Relaxed structures from a DFT study of gaseous SiMe(OMe); name: methoxo(methyl)silicon

They can include metastable forms and fragments. An ion may have rearranged or come apart. Learned potentials proposed many of the starting structures.

The neutral form of SiMe(OMe) (2 C, 6 H, 1 O and 1 Si atoms, singlet), relaxed in ωB97X-D3(BJ):
10
pbc="F F F"
Si -0.575 -0.45 -0.869
C 0.169 1.03 -1.779
H -0.108 1.048 -2.836
H 1.261 1.014 -1.697
H -0.175 1.96 -1.311
C -0.128 -0.959 1.743
O 0.104 -0.139 0.608
H -0.794 -1.796 1.507
H 0.827 -1.352 2.101
H -0.58 -0.355 2.534

The cation of SiMe(OMe) (2 C, 6 H, 1 O and 1 Si atoms, charge +1, doublet), relaxed in ωB97X-D3(BJ):
10
pbc="F F F"
Si -0.455 -0.204 -0.923
C 0.337 1.232 -1.795
H 0.031 1.275 -2.839
H 1.421 1.097 -1.708
H 0.031 2.136 -1.258
C -0.291 -1.161 1.774
O -0.073 -0.356 0.586
H -0.977 -1.975 1.546
H 0.68 -1.542 2.082
H -0.705 -0.502 2.533

The anion of SiMe(OMe) (2 C, 6 H, 1 O and 1 Si atoms, charge -1, doublet), relaxed in ωB97X-D3(BJ):
10
pbc="F F F"
Si -0.185 -0.729 -0.892
C 0.11 0.937 -1.848
H 0.034 0.769 -2.93
H 1.106 1.348 -1.635
H -0.632 1.695 -1.567
C -0.091 -0.831 1.804
O 0.025 -0.006 0.687
H -1.087 -1.299 1.872
H 0.651 -1.647 1.795
H 0.069 -0.238 2.715
